Relaxed structures: In0.6875Ga0.3125As0.8125P0.1875/In0.0625Al0.9375As on InP(001)

Each layer is strained to the substrate's lattice, and an alloy is one quasirandom cell.

A superlattice of the two layers (Al22As44Ga6In20P4), relaxed in r2SCAN:
96
Lattice="8.3226 0 0 0 8.3226 0 0 0 34.3032" pbc="T T T"
In 4.212 0.006 0.692
In 8.278 0.006 0.669
Ga 8.319 4.155 0.666
In 4.157 4.153 0.773
As 2.074 0.019 2.171
P 6.254 0.005 2.191
As 1.939 4.141 2.177
As 6.376 4.151 2.172
In 6.294 2.031 3.718
In 2.029 6.261 3.705
In 6.289 6.286 3.692
In 2.018 2.059 3.776
As 4.174 2.07 5.24
As 4.156 6.245 5.188
As 0.001 6.356 5.328
As 8.297 1.953 5.406
In 0.011 4.188 6.778
In 4.142 4.179 6.755
In 4.179 8.295 6.803
Ga 8.289 8.275 6.848
P 6.335 8.212 8.211
As 6.23 4.271 8.282
As 1.978 8.314 8.289
As 2.084 4.17 8.362
In 6.282 2.027 9.616
Ga 6.235 6.299 9.643
Ga 2.037 2.066 9.669
Ga 2.095 6.261 9.694
P 4.179 6.304 10.911
As 4.075 2.028 11.003
As 8.312 6.187 11.05
As 0.08 2.153 11.146
In 4.158 4.231 12.389
Ga 0.01 4.198 12.512
In 4.181 8.259 12.549
In 8.305 8.302 12.611
As 2.029 4.202 13.919
As 6.3 4.174 13.897
As 2.101 8.299 14.114
P 6.224 8.314 14.063
In 2.102 2.146 15.542
In 6.221 2.09 15.495
In 6.232 6.235 15.519
In 2.092 6.188 15.608
As 4.177 2.1 17.145
As 8.309 2.192 17.057
As 8.298 6.136 17.1
As 4.188 6.226 17.169
In -0.001 0.011 18.5
Al 4.168 0.006 18.482
Al 4.178 4.157 18.514
Al 8.308 4.152 18.512
As 2.185 0.004 19.937
As 6.142 0.006 19.947
As 2.082 4.158 19.861
As 6.243 4.156 19.891
Al 2.099 2.096 21.249
Al 2.098 6.227 21.242
Al 6.227 2.092 21.264
Al 6.228 6.231 21.253
As 0.005 2.078 22.591
As 4.159 2.09 22.619
As 0.004 6.244 22.586
As 4.16 6.232 22.612
Al 0.003 4.162 23.948
Al 4.162 4.162 23.952
Al 0.004 8.322 23.951
Al 4.161 8.321 23.956
As 2.094 4.161 25.293
As 6.231 4.161 25.291
As 2.082 8.322 25.311
As 6.244 8.322 25.309
Al 2.099 2.089 26.65
Al 6.225 2.09 26.651
Al 2.099 6.232 26.65
Al 6.226 6.231 26.651
As 0.002 2.172 27.945
As 0.002 6.149 27.944
As 4.161 2.069 28.041
As 4.161 6.252 28.04
Al 0.005 4.162 29.38
Al 4.158 4.161 29.383
In 0.001 8.321 29.402
Al 4.162 8.32 29.434
As 2.082 4.162 30.747
As 6.243 4.163 30.727
As 2.162 8.319 30.878
As 6.161 8.319 30.877
Al 6.239 2.127 32.137
Al 6.238 6.194 32.148
Al 2.085 2.115 32.154
Al 2.085 6.205 32.162
As 4.17 2.114 33.458
As 8.314 2.177 33.486
As 8.316 6.145 33.499
As 4.168 6.206 33.475
